Relaxed surfaces of CsTi2W5N28Si14 (Pm)

Miller indices refer to the conventional cell with roughly a = 7.7 Å, b = 13.0 Å, c = 7.7 Å, beta = 120.0°. A slab's termination, or an adsorbate's site, needn't be the most stable one. Unless it was free, the lattice is the bulk crystal's, which may come from another functional.

A (010) slab with OH added as an adsorbate (2 Cs, 1 H, 56 N, 1 O, 28 Si, 4 Ti and 10 W atoms), relaxed in r2SCAN with the first 57 atoms held:
102
Lattice="7.68 0 0 0.0219 13.303 0 0 0 29.318" pbc="T T F"
Cs 7.645 0.031 7.238
N 6.045 0.315 9.936
N 1.091 1.258 9.923
N 3.849 2.209 9.935
N 6.588 3.156 9.927
N 1.655 4.111 9.918
N 4.397 5.068 9.928
N 7.147 6.017 9.918
N 2.211 6.97 9.927
N 4.953 7.923 9.922
N 0.022 8.872 9.935
N 2.756 9.826 9.927
N 5.509 10.779 9.932
N 0.56 11.736 9.933
N 3.309 12.674 9.928
Si 2.202 2.535 10.436
Si 0.007 4.433 10.419
Si 2.752 5.39 10.444
Si 5.499 6.337 10.438
Si 0.571 7.28 10.447
Si 6.052 9.178 10.431
Si 3.854 11.081 10.436
Si 4.391 0.633 10.477
Si 7.13 1.593 10.524
Si 4.942 3.49 10.454
Si 3.307 8.233 10.467
Si 1.116 10.133 10.462
Si 6.595 12.034 10.508
Si 1.674 12.987 10.497
N 4.405 0.604 12.193
N 7.138 1.575 12.212
N 2.2 2.52 12.157
N 4.931 3.504 12.173
N 7.678 4.413 12.15
N 2.718 5.38 12.169
N 5.521 6.332 12.159
N 0.571 7.258 12.173
N 3.309 8.24 12.177
N 6.057 9.187 12.156
N 1.097 10.173 12.179
N 3.85 11.076 12.163
N 6.575 12.043 12.212
N 1.684 12.985 12.196
Ti 0.038 0.019 13.44
W 2.764 0.937 13.421
Ti 5.498 1.947 13.422
W 0.565 2.84 13.415
W 3.275 3.804 13.398
W 6.045 4.752 13.398
W 1.073 5.664 13.392
Ti 3.889 6.671 13.378
W 6.614 7.589 13.397
Ti 1.669 8.599 13.396
W 4.416 9.492 13.403
W 7.126 10.455 13.42
W 2.216 11.403 13.42
W 4.924 12.316 13.426
N 6.048 9.18 14.534
N 4.397 0.598 14.643
N 7.139 1.588 14.638
N 4.927 3.517 14.637
N 2.72 5.39 14.605
N 5.507 6.342 14.622
N 0.58 7.271 14.623
N 3.307 8.222 14.603
N 1.111 10.154 14.648
N 6.567 12.04 14.648
N 2.205 2.535 14.66
N 7.68 4.428 14.655
N 3.851 11.064 14.669
N 1.692 12.98 14.659
Si 7.135 1.581 16.349
Si 2.744 5.391 16.317
Si 5.504 6.355 16.322
Si 0.551 7.303 16.345
Si 3.313 8.25 16.295
Si 4.399 0.627 16.373
Si 2.201 2.53 16.388
Si 4.944 3.489 16.356
Si 7.682 4.436 16.385
Si 1.099 10.136 16.366
Si 3.867 11.073 16.402
Si 6.6 12.027 16.371
Si 1.671 12.986 16.382
N 6.041 0.316 16.882
N 1.102 1.27 16.892
N 3.851 2.22 16.877
N 6.585 3.176 16.886
N 1.657 4.129 16.882
N 4.391 5.089 16.874
N 7.137 6.033 16.885
N 2.212 6.976 16.866
N 4.923 7.892 16.934
N 0.033 8.867 16.939
N 2.76 9.808 16.887
N 0.564 11.716 16.895
N 3.318 12.664 16.895
N 5.502 10.787 16.957
Si 6.04 9.176 17.354
O 5.929 9.065 19.032
H 6.335 9.811 19.479
Cs 3.882 6.854 19.646

A (010) slab with OH added as an adsorbate (2 Cs, 1 H, 56 N, 1 O, 28 Si, 4 Ti and 10 W atoms), relaxed in r2SCAN with the first 57 atoms held:
102
Lattice="7.68 0 0 0.0219 13.303 0 0 0 29.318" pbc="T T F"
Cs 7.645 0.031 7.238
N 6.045 0.315 9.936
N 1.091 1.258 9.923
N 3.849 2.209 9.935
N 6.588 3.156 9.927
N 1.655 4.111 9.918
N 4.397 5.068 9.928
N 7.147 6.017 9.918
N 2.211 6.97 9.927
N 4.953 7.923 9.922
N 0.022 8.872 9.935
N 2.756 9.826 9.927
N 5.509 10.779 9.932
N 0.56 11.736 9.933
N 3.309 12.674 9.928
Si 2.202 2.535 10.436
Si 0.007 4.433 10.419
Si 2.752 5.39 10.444
Si 5.499 6.337 10.438
Si 0.571 7.28 10.447
Si 6.052 9.178 10.431
Si 3.854 11.081 10.436
Si 4.391 0.633 10.477
Si 7.13 1.593 10.524
Si 4.942 3.49 10.454
Si 3.307 8.233 10.467
Si 1.116 10.133 10.462
Si 6.595 12.034 10.508
Si 1.674 12.987 10.497
N 4.405 0.604 12.193
N 7.138 1.575 12.212
N 2.2 2.52 12.157
N 4.931 3.504 12.173
N 7.678 4.413 12.15
N 2.718 5.38 12.169
N 5.521 6.332 12.159
N 0.571 7.258 12.173
N 3.309 8.24 12.177
N 6.057 9.187 12.156
N 1.097 10.173 12.179
N 3.85 11.076 12.163
N 6.575 12.043 12.212
N 1.684 12.985 12.196
Ti 0.038 0.019 13.44
W 2.764 0.937 13.421
Ti 5.498 1.947 13.422
W 0.565 2.84 13.415
W 3.275 3.804 13.398
W 6.045 4.752 13.398
W 1.073 5.664 13.392
Ti 3.889 6.671 13.378
W 6.614 7.589 13.397
Ti 1.669 8.599 13.396
W 4.416 9.492 13.403
W 7.126 10.455 13.42
W 2.216 11.403 13.42
W 4.924 12.316 13.426
N 4.403 0.611 14.647
N 7.138 1.587 14.64
N 4.926 3.521 14.632
N 2.721 5.393 14.613
N 5.521 6.339 14.63
N 0.577 7.262 14.611
N 3.306 8.233 14.605
N 1.104 10.151 14.636
N 3.843 11.06 14.557
N 2.205 2.532 14.659
N 7.678 4.425 14.652
N 6.053 9.178 14.665
N 6.578 12.025 14.654
N 1.696 12.981 14.664
Si 2.751 5.39 16.34
Si 0.562 7.284 16.322
Si 3.316 8.251 16.298
Si 1.125 10.153 16.338
Si 4.399 0.617 16.368
Si 7.139 1.581 16.353
Si 2.204 2.528 16.391
Si 4.942 3.486 16.358
Si 7.685 4.431 16.386
Si 5.494 6.34 16.352
Si 6.036 9.198 16.388
Si 6.589 12.037 16.376
Si 1.684 12.98 16.383
N 6.04 0.314 16.897
N 1.104 1.266 16.889
N 3.854 2.215 16.871
N 6.586 3.172 16.881
N 1.656 4.125 16.878
N 4.392 5.079 16.866
N 7.145 6.029 16.879
N 2.208 6.983 16.871
N 4.943 7.925 16.888
N 0.026 8.869 16.877
N 2.735 9.786 16.939
N 0.572 11.715 16.893
N 5.527 10.765 16.968
N 3.316 12.692 16.964
Si 3.848 11.079 17.358
O 3.723 10.968 19.036
H 4.099 11.735 19.478
Cs 1.791 8.676 19.665

A (010) slab (2 Cs, 56 N, 28 Si, 4 Ti and 10 W atoms), relaxed in r2SCAN with the first 57 atoms held:
100
Lattice="7.68 0 0 0.0219 13.303 0 0 0 29.318" pbc="T T F"
Cs 7.645 0.031 7.238
N 6.045 0.315 9.936
N 1.091 1.258 9.923
N 3.849 2.209 9.935
N 6.588 3.156 9.927
N 1.655 4.111 9.918
N 4.397 5.068 9.928
N 7.147 6.017 9.918
N 2.211 6.97 9.927
N 4.953 7.923 9.922
N 0.022 8.872 9.935
N 2.756 9.826 9.927
N 5.509 10.779 9.932
N 0.56 11.736 9.933
N 3.309 12.674 9.928
Si 2.202 2.535 10.436
Si 0.007 4.433 10.419
Si 2.752 5.39 10.444
Si 5.499 6.337 10.438
Si 0.571 7.28 10.447
Si 6.052 9.178 10.431
Si 3.854 11.081 10.436
Si 4.391 0.633 10.477
Si 7.13 1.593 10.524
Si 4.942 3.49 10.454
Si 3.307 8.233 10.467
Si 1.116 10.133 10.462
Si 6.595 12.034 10.508
Si 1.674 12.987 10.497
N 4.405 0.604 12.193
N 7.138 1.575 12.212
N 2.2 2.52 12.157
N 4.931 3.504 12.173
N 7.678 4.413 12.15
N 2.718 5.38 12.169
N 5.521 6.332 12.159
N 0.571 7.258 12.173
N 3.309 8.24 12.177
N 6.057 9.187 12.156
N 1.097 10.173 12.179
N 3.85 11.076 12.163
N 6.575 12.043 12.212
N 1.684 12.985 12.196
Ti 0.038 0.019 13.44
W 2.764 0.937 13.421
Ti 5.498 1.947 13.422
W 0.565 2.84 13.415
W 3.275 3.804 13.398
W 6.045 4.752 13.398
W 1.073 5.664 13.392
Ti 3.889 6.671 13.378
W 6.614 7.589 13.397
Ti 1.669 8.599 13.396
W 4.416 9.492 13.403
W 7.126 10.455 13.42
W 2.216 11.403 13.42
W 4.924 12.316 13.426
N 4.4 0.606 14.645
N 7.138 1.589 14.641
N 4.926 3.521 14.639
N 2.724 5.392 14.606
N 5.513 6.333 14.623
N 0.576 7.255 14.625
N 3.309 8.227 14.606
N 1.103 10.155 14.645
N 6.569 12.032 14.648
N 2.206 2.535 14.662
N 7.679 4.425 14.655
N 6.051 9.171 14.661
N 3.849 11.064 14.668
N 1.692 12.983 14.659
Si 2.744 5.382 16.31
Si 5.503 6.336 16.321
Si 0.562 7.285 16.341
Si 3.301 8.244 16.294
Si 4.4 0.629 16.371
Si 7.136 1.582 16.351
Si 2.202 2.527 16.387
Si 4.945 3.482 16.356
Si 7.683 4.429 16.382
Si 6.053 9.186 16.382
Si 1.113 10.141 16.364
Si 3.858 11.085 16.399
Si 6.603 12.041 16.374
Si 1.67 12.989 16.38
N 6.04 0.319 16.891
N 1.103 1.271 16.896
N 3.851 2.22 16.883
N 6.585 3.174 16.891
N 1.658 4.127 16.886
N 4.389 5.084 16.885
N 7.138 6.023 16.89
N 2.216 6.967 16.881
N 4.942 7.909 16.895
N 0.02 8.861 16.883
N 2.759 9.807 16.891
N 5.506 10.763 16.9
N 0.568 11.719 16.89
N 3.318 12.668 16.901
Cs 3.803 6.695 19.579

A (010) slab with H2O added as an adsorbate (2 Cs, 2 H, 56 N, 1 O, 28 Si, 4 Ti and 10 W atoms), relaxed in r2SCAN with the first 57 atoms held:
103
Lattice="7.68 0 0 0.0219 13.303 0 0 0 29.318" pbc="T T F"
Cs 7.645 0.031 7.238
N 6.045 0.315 9.936
N 1.091 1.258 9.923
N 3.849 2.209 9.935
N 6.588 3.156 9.927
N 1.655 4.111 9.918
N 4.397 5.068 9.928
N 7.147 6.017 9.918
N 2.211 6.97 9.927
N 4.953 7.923 9.922
N 0.022 8.872 9.935
N 2.756 9.826 9.927
N 5.509 10.779 9.932
N 0.56 11.736 9.933
N 3.309 12.674 9.928
Si 2.202 2.535 10.436
Si 0.007 4.433 10.419
Si 2.752 5.39 10.444
Si 5.499 6.337 10.438
Si 0.571 7.28 10.447
Si 6.052 9.178 10.431
Si 3.854 11.081 10.436
Si 4.391 0.633 10.477
Si 7.13 1.593 10.524
Si 4.942 3.49 10.454
Si 3.307 8.233 10.467
Si 1.116 10.133 10.462
Si 6.595 12.034 10.508
Si 1.674 12.987 10.497
N 4.405 0.604 12.193
N 7.138 1.575 12.212
N 2.2 2.52 12.157
N 4.931 3.504 12.173
N 7.678 4.413 12.15
N 2.718 5.38 12.169
N 5.521 6.332 12.159
N 0.571 7.258 12.173
N 3.309 8.24 12.177
N 6.057 9.187 12.156
N 1.097 10.173 12.179
N 3.85 11.076 12.163
N 6.575 12.043 12.212
N 1.684 12.985 12.196
Ti 0.038 0.019 13.44
W 2.764 0.937 13.421
Ti 5.498 1.947 13.422
W 0.565 2.84 13.415
W 3.275 3.804 13.398
W 6.045 4.752 13.398
W 1.073 5.664 13.392
Ti 3.889 6.671 13.378
W 6.614 7.589 13.397
Ti 1.669 8.599 13.396
W 4.416 9.492 13.403
W 7.126 10.455 13.42
W 2.216 11.403 13.42
W 4.924 12.316 13.426
N 4.4 0.605 14.646
N 7.138 1.588 14.641
N 4.926 3.52 14.638
N 2.724 5.391 14.607
N 5.514 6.333 14.623
N 0.575 7.255 14.624
N 3.308 8.23 14.609
N 1.105 10.154 14.644
N 6.57 12.032 14.649
N 2.206 2.535 14.661
N 7.679 4.425 14.654
N 6.051 9.173 14.661
N 3.847 11.063 14.666
N 1.693 12.983 14.659
Si 2.745 5.383 16.315
Si 5.503 6.335 16.325
Si 0.563 7.283 16.342
Si 3.305 8.232 16.296
Si 4.4 0.631 16.372
Si 7.136 1.583 16.351
Si 2.202 2.528 16.388
Si 4.945 3.483 16.355
Si 7.684 4.43 16.383
Si 6.052 9.184 16.384
Si 1.104 10.142 16.358
Si 3.863 11.091 16.389
Si 6.602 12.043 16.374
Si 1.669 12.99 16.379
N 6.04 0.319 16.891
N 1.103 1.271 16.896
N 3.851 2.22 16.882
N 6.585 3.174 16.89
N 1.658 4.126 16.885
N 4.39 5.082 16.881
N 7.139 6.023 16.887
N 2.216 6.967 16.881
N 4.943 7.909 16.892
N 0.02 8.862 16.879
N 2.758 9.81 16.9
N 5.504 10.764 16.899
N 0.568 11.72 16.89
N 3.318 12.667 16.903
H 2.889 9.659 18.795
Cs 3.854 6.63 19.692
O 3.067 9.474 19.745
H 3.317 10.33 20.1
